Relaxed structures from a DFT study of SiH2 adsorbed on Si(111), with one H on each top Si atom

They can include metastable forms and reference structures, such as a clean host or a free molecule. Learned potentials proposed many of the starting structures, and made any amorphous part.

A slab (H20Si55), relaxed in r2SCAN+rVV10 with the first 27 atoms held:
75
Lattice="11.531 0 0 -5.7655 9.9862 0 0 0 27" pbc="T T F"
H 1.922 1.11 5
H 5.766 1.11 5
H 9.609 1.11 5
H 0 4.438 5
H 3.844 4.438 5
H 7.687 4.438 5
H -1.922 7.767 5
H 1.922 7.767 5
H 5.766 7.767 5
Si 1.922 1.11 6.496
Si 5.766 1.11 6.496
Si 9.609 1.11 6.496
Si 0 4.438 6.496
Si 3.844 4.438 6.496
Si 7.687 4.438 6.496
Si -1.922 7.767 6.496
Si 1.922 7.767 6.496
Si 5.766 7.767 6.496
Si 0 0 7.28
Si 3.844 0 7.28
Si 7.687 0 7.28
Si -1.922 3.329 7.28
Si 1.922 3.329 7.28
Si 5.766 3.329 7.28
Si -3.844 6.657 7.28
Si 0 6.657 7.28
Si 3.844 6.657 7.28
Si 0 0 9.63
Si 3.844 0 9.63
Si 7.688 -0.001 9.63
Si -1.921 3.328 9.628
Si 1.922 3.329 9.63
Si 5.766 3.328 9.628
Si -3.843 6.657 9.628
Si 0.001 6.657 9.63
Si 3.844 6.657 9.63
Si 0 2.219 10.416
Si 3.845 2.219 10.416
Si 7.688 2.219 10.414
Si -1.921 5.547 10.414
Si 1.923 5.547 10.418
Si 5.766 5.547 10.414
Si -3.843 8.875 10.415
Si 0.001 8.876 10.418
Si 3.845 8.876 10.417
Si 0.003 2.217 12.767
Si 3.843 2.217 12.767
Si 7.689 2.219 12.765
Si -1.921 5.547 12.764
Si 1.923 5.547 12.77
Si 5.767 5.547 12.764
Si -3.842 8.877 12.766
Si 0.001 8.876 12.77
Si 3.845 8.876 12.77
Si 1.923 1.107 13.543
Si 5.768 1.11 13.53
Si 9.61 1.11 13.53
Si 0 4.437 13.53
Si 3.847 4.437 13.53
Si 7.689 4.437 13.527
Si -1.921 7.765 13.53
Si 1.923 7.766 13.532
Si 5.768 7.765 13.529
H 5.774 1.113 15.026
H 9.604 1.112 15.026
H -0.007 4.443 15.025
H 3.854 4.442 15.025
H 7.69 4.438 15.023
H -1.921 7.756 15.025
H 1.924 7.766 15.027
H 5.768 7.757 15.025
Si 1.923 1.113 15.884
H 0.704 0.437 16.398
H 3.119 0.4 16.401
H 1.943 2.511 16.387

A slab (H20Si55), relaxed in r2SCAN+rVV10 with the first 27 atoms held:
75
Lattice="11.531 0 0 -5.7655 9.9862 0 0 0 27" pbc="T T F"
H 1.922 1.11 5
H 5.766 1.11 5
H 9.609 1.11 5
H 0 4.438 5
H 3.844 4.438 5
H 7.687 4.438 5
H -1.922 7.767 5
H 1.922 7.767 5
H 5.766 7.767 5
Si 1.922 1.11 6.496
Si 5.766 1.11 6.496
Si 9.609 1.11 6.496
Si 0 4.438 6.496
Si 3.844 4.438 6.496
Si 7.687 4.438 6.496
Si -1.922 7.767 6.496
Si 1.922 7.767 6.496
Si 5.766 7.767 6.496
Si 0 0 7.28
Si 3.844 0 7.28
Si 7.687 0 7.28
Si -1.922 3.329 7.28
Si 1.922 3.329 7.28
Si 5.766 3.329 7.28
Si -3.844 6.657 7.28
Si 0 6.657 7.28
Si 3.844 6.657 7.28
Si 0 0 9.63
Si 3.844 0 9.628
Si 7.688 0 9.63
Si -1.921 3.328 9.63
Si 1.922 3.329 9.63
Si 5.766 3.329 9.63
Si -3.843 6.657 9.628
Si 0 6.657 9.628
Si 3.844 6.657 9.63
Si 0.001 2.219 10.418
Si 3.845 2.218 10.415
Si 7.688 2.219 10.418
Si -1.921 5.547 10.414
Si 1.922 5.548 10.416
Si 5.767 5.548 10.416
Si -3.843 8.876 10.414
Si 0.001 8.876 10.414
Si 3.845 8.876 10.418
Si 0.002 2.219 12.77
Si 3.845 2.22 12.767
Si 7.688 2.219 12.77
Si -1.921 5.548 12.765
Si 1.925 5.546 12.767
Si 5.765 5.546 12.767
Si -3.842 8.876 12.764
Si 0.001 8.876 12.764
Si 3.845 8.876 12.77
Si 1.924 1.107 13.53
Si 5.766 1.107 13.53
Si 9.611 1.109 13.532
Si 0.001 4.439 13.53
Si 3.845 4.437 13.543
Si 7.69 4.439 13.53
Si -1.92 7.766 13.527
Si 1.922 7.766 13.53
Si 5.769 7.766 13.53
H 1.924 1.1 15.025
H 5.767 1.1 15.025
H 9.611 1.108 15.027
H -0.005 4.442 15.026
H 7.697 4.442 15.026
H -1.92 7.766 15.023
H 1.916 7.77 15.025
H 5.775 7.77 15.025
Si 3.848 4.434 15.884
H 2.645 3.728 16.396
H 5.061 3.744 16.393
H 3.84 5.828 16.398

A slab (H20Si55), relaxed in r2SCAN+rVV10 with the first 27 atoms held:
75
Lattice="11.531 0 0 -5.7655 9.9862 0 0 0 27" pbc="T T F"
H 1.922 1.11 5
H 5.766 1.11 5
H 9.609 1.11 5
H 0 4.438 5
H 3.844 4.438 5
H 7.687 4.438 5
H -1.922 7.767 5
H 1.922 7.767 5
H 5.766 7.767 5
Si 1.922 1.11 6.496
Si 5.766 1.11 6.496
Si 9.609 1.11 6.496
Si 0 4.438 6.496
Si 3.844 4.438 6.496
Si 7.687 4.438 6.496
Si -1.922 7.767 6.496
Si 1.922 7.767 6.496
Si 5.766 7.767 6.496
Si 0 0 7.28
Si 3.844 0 7.28
Si 7.687 0 7.28
Si -1.922 3.329 7.28
Si 1.922 3.329 7.28
Si 5.766 3.329 7.28
Si -3.844 6.657 7.28
Si 0 6.657 7.28
Si 3.844 6.657 7.28
Si 0 0 9.63
Si 3.844 0 9.628
Si 7.688 0 9.628
Si -1.921 3.329 9.63
Si 1.922 3.329 9.63
Si 5.766 3.328 9.628
Si -3.843 6.657 9.63
Si 0 6.657 9.63
Si 3.844 6.657 9.63
Si 0.001 2.218 10.417
Si 3.845 2.219 10.414
Si 7.688 2.219 10.414
Si -1.921 5.548 10.418
Si 1.923 5.548 10.418
Si 5.766 5.546 10.416
Si -3.842 8.877 10.415
Si 0.001 8.876 10.414
Si 3.844 8.877 10.415
Si 0.001 2.218 12.77
Si 3.845 2.218 12.764
Si 7.688 2.218 12.764
Si -1.921 5.547 12.77
Si 1.923 5.547 12.77
Si 5.767 5.549 12.767
Si -3.844 8.875 12.767
Si 0.001 8.876 12.764
Si 3.847 8.875 12.767
Si 1.925 1.108 13.53
Si 5.767 1.109 13.527
Si 9.61 1.108 13.53
Si 0.002 4.437 13.532
Si 3.846 4.436 13.53
Si 7.688 4.436 13.53
Si -1.92 7.767 13.53
Si 1.923 7.767 13.53
Si 5.767 7.766 13.543
H 1.931 1.112 15.025
H 5.767 1.109 15.023
H 9.604 1.113 15.025
H 0.002 4.437 15.027
H 3.846 4.428 15.025
H 7.689 4.428 15.026
H -1.913 7.771 15.026
H 1.917 7.771 15.026
Si 5.769 7.765 15.883
H 4.568 7.056 16.396
H 6.984 7.079 16.394
H 5.756 9.159 16.396

A slab (H20Si55), relaxed in r2SCAN+rVV10 with the first 27 atoms held:
75
Lattice="11.531 0 0 -5.7655 9.9862 0 0 0 27" pbc="T T F"
H 1.922 1.11 5
H 5.766 1.11 5
H 9.609 1.11 5
H 0 4.438 5
H 3.844 4.438 5
H 7.687 4.438 5
H -1.922 7.767 5
H 1.922 7.767 5
H 5.766 7.767 5
Si 1.922 1.11 6.496
Si 5.766 1.11 6.496
Si 9.609 1.11 6.496
Si 0 4.438 6.496
Si 3.844 4.438 6.496
Si 7.687 4.438 6.496
Si -1.922 7.767 6.496
Si 1.922 7.767 6.496
Si 5.766 7.767 6.496
Si 0 0 7.28
Si 3.844 0 7.28
Si 7.687 0 7.28
Si -1.922 3.329 7.28
Si 1.922 3.329 7.28
Si 5.766 3.329 7.28
Si -3.844 6.657 7.28
Si 0 6.657 7.28
Si 3.844 6.657 7.28
Si 0 -0.001 9.629
Si 3.844 0 9.629
Si 7.687 0 9.629
Si -1.921 3.329 9.629
Si 1.922 3.328 9.629
Si 5.766 3.328 9.629
Si -3.844 6.657 9.629
Si 0 6.657 9.629
Si 3.844 6.657 9.629
Si 0.001 2.218 10.415
Si 3.845 2.218 10.416
Si 7.688 2.219 10.416
Si -1.921 5.548 10.416
Si 1.923 5.548 10.415
Si 5.766 5.547 10.416
Si -3.842 8.876 10.416
Si 0.001 8.876 10.416
Si 3.844 8.876 10.415
Si 0.001 2.218 12.766
Si 3.845 2.218 12.768
Si 7.688 2.219 12.767
Si -1.921 5.547 12.767
Si 1.923 5.547 12.766
Si 5.766 5.551 12.767
Si -3.846 8.874 12.767
Si 0.002 8.876 12.768
Si 3.848 8.874 12.767
Si 1.923 1.107 13.529
Si 5.768 1.109 13.53
Si 9.612 1.108 13.529
Si 0.002 4.437 13.529
Si 3.845 4.438 13.529
Si 7.688 4.439 13.53
Si -1.921 7.766 13.529
Si 1.925 7.766 13.53
Si 5.767 7.766 13.549
H 1.92 1.109 15.025
H 5.769 1.11 15.026
H 9.613 1.112 15.025
H 0.002 4.437 15.025
H 3.841 4.437 15.025
H 7.692 4.439 15.026
H -1.92 7.763 15.025
H 1.924 7.763 15.026
Si 5.765 7.765 15.901
H 5.716 6.372 16.417
H -4.536 8.42 16.416
H 4.582 8.503 16.416

A slab (H20Si55), relaxed in r2SCAN+rVV10 with the first 27 atoms held:
75
Lattice="11.531 0 0 -5.7655 9.9862 0 0 0 27" pbc="T T F"
H 1.922 1.11 5
H 5.766 1.11 5
H 9.609 1.11 5
H 0 4.438 5
H 3.844 4.438 5
H 7.687 4.438 5
H -1.922 7.767 5
H 1.922 7.767 5
H 5.766 7.767 5
Si 1.922 1.11 6.496
Si 5.766 1.11 6.496
Si 9.609 1.11 6.496
Si 0 4.438 6.496
Si 3.844 4.438 6.496
Si 7.687 4.438 6.496
Si -1.922 7.767 6.496
Si 1.922 7.767 6.496
Si 5.766 7.767 6.496
Si 0 0 7.28
Si 3.844 0 7.28
Si 7.687 0 7.28
Si -1.922 3.329 7.28
Si 1.922 3.329 7.28
Si 5.766 3.329 7.28
Si -3.844 6.657 7.28
Si 0 6.657 7.28
Si 3.844 6.657 7.28
Si 0 0 9.63
Si 3.844 0 9.628
Si 7.688 0 9.628
Si -1.921 3.329 9.63
Si 1.922 3.329 9.63
Si 5.766 3.328 9.628
Si -3.843 6.657 9.63
Si 0 6.657 9.63
Si 3.844 6.657 9.63
Si 0.001 2.218 10.418
Si 3.845 2.219 10.414
Si 7.688 2.219 10.414
Si -1.921 5.548 10.418
Si 1.923 5.548 10.418
Si 5.766 5.546 10.416
Si -3.842 8.877 10.415
Si 0.001 8.876 10.414
Si 3.844 8.877 10.415
Si 0.001 2.218 12.77
Si 3.845 2.218 12.764
Si 7.688 2.218 12.764
Si -1.921 5.547 12.77
Si 1.923 5.547 12.77
Si 5.767 5.549 12.767
Si -3.844 8.875 12.767
Si 0.001 8.877 12.764
Si 3.847 8.875 12.767
Si 1.925 1.109 13.53
Si 5.767 1.109 13.527
Si 9.61 1.109 13.53
Si 0.002 4.437 13.532
Si 3.846 4.436 13.53
Si 7.688 4.436 13.53
Si -1.92 7.767 13.53
Si 1.923 7.767 13.53
Si 5.767 7.766 13.543
H 1.931 1.113 15.025
H 5.767 1.109 15.023
H 9.604 1.112 15.025
H 0.002 4.437 15.027
H 3.846 4.428 15.025
H 7.689 4.428 15.026
H -1.913 7.771 15.026
H 1.917 7.771 15.025
Si 5.768 7.762 15.884
H 4.559 7.064 16.393
H 6.975 7.062 16.393
H 5.769 9.155 16.4

A slab (H20Si55), relaxed in r2SCAN+rVV10 with the first 27 atoms held:
75
Lattice="11.531 0 0 -5.7655 9.9862 0 0 0 27" pbc="T T F"
H 1.922 1.11 5
H 5.766 1.11 5
H 9.609 1.11 5
H 0 4.438 5
H 3.844 4.438 5
H 7.687 4.438 5
H -1.922 7.767 5
H 1.922 7.767 5
H 5.766 7.767 5
Si 1.922 1.11 6.496
Si 5.766 1.11 6.496
Si 9.609 1.11 6.496
Si 0 4.438 6.496
Si 3.844 4.438 6.496
Si 7.687 4.438 6.496
Si -1.922 7.767 6.496
Si 1.922 7.767 6.496
Si 5.766 7.767 6.496
Si 0 0 7.28
Si 3.844 0 7.28
Si 7.687 0 7.28
Si -1.922 3.329 7.28
Si 1.922 3.329 7.28
Si 5.766 3.329 7.28
Si -3.844 6.657 7.28
Si 0 6.657 7.28
Si 3.844 6.657 7.28
Si 0 0 9.63
Si 3.843 -0.001 9.628
Si 7.688 0 9.63
Si -1.921 3.328 9.63
Si 1.922 3.329 9.629
Si 5.766 3.328 9.63
Si -3.843 6.657 9.628
Si 0 6.658 9.628
Si 3.844 6.657 9.63
Si 0.001 2.219 10.418
Si 3.844 2.218 10.415
Si 7.688 2.219 10.418
Si -1.92 5.547 10.414
Si 1.922 5.548 10.415
Si 5.767 5.548 10.415
Si -3.843 8.875 10.414
Si 0 8.877 10.414
Si 3.845 8.876 10.418
Si 0.002 2.219 12.77
Si 3.845 2.221 12.766
Si 7.688 2.219 12.77
Si -1.92 5.548 12.765
Si 1.925 5.546 12.766
Si 5.765 5.546 12.766
Si -3.842 8.875 12.764
Si 0 8.876 12.765
Si 3.845 8.876 12.77
Si 1.924 1.107 13.529
Si 5.766 1.108 13.53
Si 9.611 1.109 13.532
Si 0.002 4.439 13.53
Si 3.845 4.437 13.542
Si 7.69 4.439 13.53
Si -1.92 7.766 13.528
Si 1.922 7.766 13.53
Si 5.768 7.765 13.53
H 1.923 1.097 15.025
H 5.763 1.104 15.026
H 9.611 1.108 15.028
H 0 4.443 15.026
H 7.699 4.443 15.025
H -1.92 7.766 15.023
H 1.914 7.772 15.025
H 5.773 7.764 15.026
Si 3.846 4.435 15.884
H 2.751 3.571 16.395
H 5.142 3.917 16.394
H 3.647 5.815 16.397
